Relaxed crystal structures

CuFeSi2N4 (Pc), relaxed in r2SCAN+rVV10:
{"group": "Pn", "cell": {"a": 6.252, "b": 5.155, "c": 5.025, "beta": 89.94}, "sites": [["Fe", "2a", 0.623, 0.8308, 0.995], ["Cu", "2a", 0.864, 0.3332, 1.002], ["Si", "2a", 0.119, 0.8254, -0.0063], ["Si", "2a", 0.369, 0.3242, -0.007], ["N", "2a", 0.0886, 0.8164, 0.3388], ["N", "2a", 0.393, 0.2969, 0.3375], ["N", "2a", 0.647, 0.853, 0.3899], ["N", "2a", 0.8462, 0.3517, 0.4068]]}

Cu2NOF5 (Cc), relaxed in r2SCAN+rVV10:
{"group": "Ia", "cell": {"a": 7.035, "b": 10.181, "c": 6.55, "beta": 108.27}, "sites": [["Cu", "4a", 0, -0.0009, 0], ["Cu", "4a", 0.243, 0.2522, 0.2384], ["F", "4a", 0.2477, 0.9117, -0.0083], ["F", "4a", 0.1426, 0.0817, 0.2589], ["F", "4a", 0.8587, 0.9207, 0.733], ["F", "4a", 0.0459, 0.1797, 0.8437], ["F", "4a", 0.9425, 0.8149, 0.1343], ["N", "4a", 0.2263, 0.7059, 0.1642], ["O", "4a", 0.1912, 0.6324, 0.0375]]}

(NO2)Cu2F5 (C2/c), relaxed in r2SCAN+rVV10:
{"group": "C2/c", "cell": {"a": 9.017, "b": 11.197, "c": 5.858, "beta": 129.81}, "sites": [["Cu", "4a", 0, 0, 0], ["Cu", "4c", 0.25, 0.25, 0], ["N", "4e", 0, 0.3737, 0.25], ["O", "4e", 0, 0.2739, 0.25], ["O", "4e", 0, 0.4737, 0.25], ["F", "4e", 0, 0.6929, 0.25], ["F", "8f", 0.1901, 0.1224, 0.7182], ["F", "8f", 0.1934, 0.1141, 0.2095]]}

Cu2O(NO3)F (Fdd2), relaxed in r2SCAN+rVV10:
{"group": "Fdd2", "cell": {"a": 7.401, "b": 9.725, "c": 9.681}, "sites": [["Cu", "16b", 0.1011, 0.1296, 0.131], ["O", "8a", 0, 0, -0.0007], ["F", "8a", 0, 0, 0.2622], ["N", "8a", 0, 0, 0.6463], ["O", "8a", 0, 0, 0.5221], ["O", "16b", 0.1474, 0.0002, 0.7155]]}

CuNOF4 (Cc), relaxed in r2SCAN+U:
{"group": "Ia", "cell": {"a": 12.57, "b": 5.072, "c": 5.206, "beta": 95.47}, "sites": [["Cu", "4a", 0, 0.0005, 0], ["F", "4a", 0.1497, 0.0664, 0.0487], ["F", "4a", 0.8555, 0.9459, 0.9543], ["F", "4a", 0.9797, 0.1892, 0.3031], ["F", "4a", 0.0266, 0.8088, 0.7006], ["N", "4a", 0.2003, 0.497, -0.056], ["O", "4a", 0.2864, 0.5064, 0.9618]]}

NH4Cu2F5·NH3 (Cc), relaxed in r2SCAN+rVV10:
{"group": "Ia", "cell": {"a": 7.381, "b": 10.597, "c": 7.36, "beta": 93.67}, "sites": [["Cu", "4a", 0, 0.0011, 0], ["Cu", "4a", 0.2473, 0.2512, 0.254], ["F", "4a", 0.2498, 0.9427, 0.0048], ["F", "4a", 0.0654, 0.1287, 0.1805], ["F", "4a", 0.9292, 0.8731, 0.8243], ["F", "4a", 0.07, 0.1319, 0.7905], ["F", "4a", 0.9273, 0.8654, 0.2121], ["N", "4a", 0.2435, 0.7327, 0.2224], ["N", "4a", 0.254, 0.5187, -0.0037], ["H", "4a", 0.242, 0.665, 0.1176], ["H", "4a", 0.2516, 0.6816, 0.3406], ["H", "4a", 0.3557, 0.7884, 0.2155], ["H", "4a", 0.1267, 0.7857, 0.2162], ["H", "4a", 0.3048, 0.4979, 0.8746], ["H", "4a", 0.3328, 0.4743, 0.0955], ["H", "4a", 0.1292, 0.4783, -0.0043]]}

NH4CuF3 (Fdd2), relaxed in r2SCAN+U:
{"group": "Fdd2", "cell": {"a": 11.776, "b": 11.803, "c": 9.032}, "sites": [["N", "16b", 0.0695, 0.118, 0], ["H", "16b", 0.0189, 0.1889, 0.0022], ["H", "16b", 0.0522, 0.0728, 0.9049], ["H", "16b", 0.0547, 0.0709, 0.0954], ["H", "16b", 0.0988, 0.3998, 0.2442], ["Cu", "16b", 0.1154, 0.3817, 0.8485], ["F", "8a", 0, 0, 0.2355], ["F", "8a", 0, 0, 0.7535], ["F", "16b", 0.0039, 0.1634, 0.4805], ["F", "16b", 0.0803, 0.2498, 0.7304]]}

(NH4)3Cu4F11 (C2), relaxed in r2SCAN+U:
{"group": "I2", "cell": {"a": 7.067, "b": 9.682, "c": 8.271, "beta": 97.01}, "sites": [["Cu", "4c", 0.7593, 0, 0.0268], ["Cu", "4c", -0.0121, 0.2913, 0.1748], ["F", "2a", 0, 0.9236, 0], ["F", "2b", 0.5, 0.0801, 0], ["F", "4c", 0.8797, 0.101, 0.2174], ["F", "4c", 0.6769, 0.8824, 0.8462], ["F", "4c", 0.8089, 0.2261, 0.9309], ["F", "4c", 0.7149, 0.8607, 0.2286], ["F", "2a", 0, 0.4594, 0], ["N", "4c", 0.0045, 0.685, 0.1932], ["N", "2b", 0.5, 0.4386, 0], ["H", "4c", -0.0015, 0.5969, 0.1216], ["H", "4c", 0.0366, 0.6545, 0.3119], ["H", "4c", 0.1065, 0.753, 0.1643], ["H", "4c", 0.8751, 0.7357, 0.1849], ["H", "4c", 0.5433, 0.4982, 0.102], ["H", "4c", 0.6127, 0.377, -0.0215]]}

NH4CuF3 (Fdd2), relaxed in r2SCAN+rVV10:
{"group": "Fdd2", "cell": {"a": 11.683, "b": 11.754, "c": 8.973}, "sites": [["N", "16b", 0.069, 0.1172, 0], ["H", "16b", 0.0172, 0.1879, 0.0023], ["H", "16b", 0.0521, 0.0717, 0.904], ["H", "16b", 0.0544, 0.0697, 0.0965], ["H", "16b", 0.0988, 0.3999, 0.2438], ["Cu", "16b", 0.1163, 0.3804, 0.8495], ["F", "8a", 0, 0, 0.2361], ["F", "8a", 0, 0, 0.7509], ["F", "16b", 0.004, 0.1632, 0.4803], ["F", "16b", 0.0795, 0.2492, 0.7306]]}
